Relaxed surfaces of Al2AsP (P-4m2)

Miller indices refer to the conventional cell with roughly a = 3.9 Å, c = 5.5 Å. A slab's termination, or an adsorbate's site, needn't be the most stable one. Unless it was free, the lattice is the bulk crystal's, which may come from another functional.

A (112) slab (8 Al, 4 As and 4 P atoms), relaxed in RPBE:
16
Lattice="5.6542 0 0 0 7.9987 0 0 0 19.9904" pbc="T T F"
As 0.026 4.041 6.706
P 5.638 7.964 6.859
Al 4.581 1.979 7.478
Al 4.482 6.024 7.527
Al 1.247 4.053 8.882
Al 1.27 7.953 8.868
As 2.686 2.01 9.019
P 2.685 5.996 9.073
P 5.512 4.011 10.917
As 5.513 7.997 10.971
Al 4.097 2.054 11.122
Al 4.074 5.954 11.108
Al 1.754 0.03 12.512
Al 1.654 3.983 12.463
P 2.811 2.043 13.131
As 2.853 5.966 13.285

A (112) slab with H added as an adsorbate (8 Al, 4 As, 1 H and 4 P atoms), relaxed in RPBE with the first 8 atoms held:
17
Lattice="5.6542 0 0 0 7.9987 0 0 0 19.9904" pbc="T T F"
As 0.026 4.041 5.456
P 5.638 7.964 5.609
Al 4.581 1.979 6.228
Al 4.482 6.024 6.277
Al 1.247 4.053 7.632
Al 1.27 7.953 7.618
As 2.686 2.01 7.769
P 2.685 5.996 7.823
P 5.527 4.055 9.668
As 5.521 7.952 9.723
Al 4.199 2.059 9.752
Al 4.011 5.942 9.86
Al 1.729 4.172 11.085
Al 1.801 7.836 11.168
P 2.647 2.028 11.636
As 2.936 5.96 12.176
H 3.45 2.082 12.813

A (112) slab with H added as an adsorbate (8 Al, 4 As, 1 H and 4 P atoms), relaxed in RPBE with the first 8 atoms held:
17
Lattice="5.6542 0 0 0 7.9987 0 0 0 19.9904" pbc="T T F"
As 0.026 4.041 5.456
P 5.638 7.964 5.609
Al 4.581 1.979 6.228
Al 4.482 6.024 6.277
Al 1.247 4.053 7.632
Al 1.27 7.953 7.618
As 2.686 2.01 7.769
P 2.685 5.996 7.823
As 5.52 0.028 9.721
P 5.524 3.981 9.666
Al 4.13 5.946 9.759
Al 4.059 2.064 9.878
Al 1.822 0.237 11.13
Al 1.744 3.768 11.052
As 2.585 5.977 11.785
P 2.933 2.045 12.03
H 3.593 5.914 12.924

A (112) slab with H added as an adsorbate (8 Al, 4 As, 1 H and 4 P atoms, net moment 1 μB), relaxed in RPBE with the first 8 atoms held:
17
Lattice="5.6542 0 0 0 7.9987 0 0 0 19.9904" pbc="T T F"
As 0.026 4.041 5.456
P 5.638 7.964 5.609
Al 4.581 1.979 6.228
Al 4.482 6.024 6.277
Al 1.247 4.053 7.632
Al 1.27 7.953 7.618
As 2.686 2.01 7.769
P 2.685 5.996 7.823
As 5.492 0.036 9.716
P 5.577 3.995 9.689
Al 4.153 5.918 9.788
Al 4.054 2.114 9.88
Al 1.715 0.207 11.277
As 2.559 5.948 11.681
Al 1.206 3.772 11.766
P 2.875 2.069 11.943
H 0.221 3.856 13.02

A (112) slab with H added as an adsorbate (8 Al, 4 As, 1 H and 4 P atoms, net moment 0.8 μB), relaxed in RPBE with the first 8 atoms held:
17
Lattice="5.6542 0 0 0 7.9987 0 0 0 19.9904" pbc="T T F"
As 0.026 4.041 5.456
P 5.638 7.964 5.609
Al 4.581 1.979 6.228
Al 4.482 6.024 6.277
Al 1.247 4.053 7.632
Al 1.27 7.953 7.618
As 2.686 2.01 7.769
P 2.685 5.996 7.823
As 5.471 0.031 9.711
P 5.606 4.043 9.701
H 2.983 3.997 9.781
Al 4.018 2.223 9.946
Al 3.999 5.865 9.881
Al 1.887 3.93 11.074
Al 1.731 0.216 11.23
As 2.697 6.102 12.021
P 2.89 2.035 12.054
